Relaxed surfaces of MnSn4 (I4/mmm)

Miller indices refer to the conventional cell with roughly a = 4.5 Å, c = 12.4 Å. A slab's termination, or an adsorbate's site, needn't be the most stable one. Unless it was free, the lattice is the bulk crystal's, which may come from another functional.

A (001) slab (2 Mn and 8 Sn atoms, net moment 6.1 μB), relaxed in RPBE:
10
Lattice="4.5704 0 0 0 4.5704 0 0 0 23.9996" pbc="T T F"
Sn 2.285 0 7.202
Sn 0 2.285 7.202
Mn 0 0 8.955
Sn 2.285 0 10.485
Sn 0 2.285 10.485
Sn 2.285 0 13.515
Sn 0 2.285 13.515
Mn 2.285 2.285 15.044
Sn 2.285 0 16.798
Sn 0 2.285 16.798

A (001) slab with H added as an adsorbate (1 H, 4 Mn and 16 Sn atoms, net moment 11.7 μB), relaxed in RPBE with the first 10 atoms held:
21
Lattice="4.5704 4.5704 0 -4.5704 4.5704 0 0 0 23.9996" pbc="T T F"
Sn 0 2.285 5.952
Sn -2.285 4.57 5.952
Sn 2.285 4.57 5.952
Sn 0 6.856 5.952
Mn 0 0 7.705
Mn 0 4.57 7.705
Sn 0 2.285 9.235
Sn -2.285 4.57 9.235
Sn 2.285 4.57 9.235
Sn 0 6.856 9.235
Sn -2.285 4.57 12.163
Sn 0 2.285 12.29
Sn 2.285 4.57 12.313
Sn 0 6.856 12.29
Mn -2.285 2.376 13.83
Mn -2.285 6.764 13.83
Sn 0 2.285 15.477
Sn 2.285 4.57 15.462
Sn 0 6.856 15.477
Sn -2.285 4.57 15.595
H -2.285 4.57 17.357

A (001) slab with OH added as an adsorbate (1 H, 4 Mn, 1 O and 16 Sn atoms, net moment 12 μB), relaxed in RPBE with the first 10 atoms held:
22
Lattice="4.5704 4.5704 0 -4.5704 4.5704 0 0 0 23.9996" pbc="T T F"
Sn 0 2.285 5.952
Sn -2.285 4.57 5.952
Sn 2.285 4.57 5.952
Sn 0 6.856 5.952
Mn 0 0 7.705
Mn 0 4.57 7.705
Sn 0 2.285 9.235
Sn -2.285 4.57 9.235
Sn 2.285 4.57 9.235
Sn 0 6.856 9.235
Sn -2.285 4.578 12.162
Sn -0.008 2.301 12.287
Sn 2.285 4.594 12.297
Sn 0.008 6.872 12.287
Mn -2.285 2.384 13.839
Mn -2.285 6.791 13.794
Sn 0.004 2.301 15.474
Sn 2.285 4.579 15.454
Sn -0.004 6.871 15.474
Sn -2.285 4.588 15.57
O -2.285 4.357 17.61
H -2.285 5.216 18.065

A (001) slab (4 Mn and 16 Sn atoms, net moment 11.8 μB), relaxed in RPBE with the first 10 atoms held:
20
Lattice="4.5704 4.5704 0 -4.5704 4.5704 0 0 0 23.9996" pbc="T T F"
Sn 0 2.285 5.952
Sn -2.285 4.57 5.952
Sn 2.285 4.57 5.952
Sn 0 6.856 5.952
Mn 0 0 7.705
Mn 0 4.57 7.705
Sn 0 2.285 9.235
Sn -2.285 4.57 9.235
Sn 2.285 4.57 9.235
Sn 0 6.856 9.235
Sn -0.007 2.293 12.25
Sn -2.285 4.572 12.255
Sn 2.285 4.586 12.253
Sn 0.007 6.864 12.25
Mn 2.285 2.295 13.738
Mn -2.285 2.295 13.778
Sn 0.011 2.294 15.489
Sn -2.285 4.59 15.513
Sn 2.285 4.569 15.492
Sn -0.011 6.864 15.489
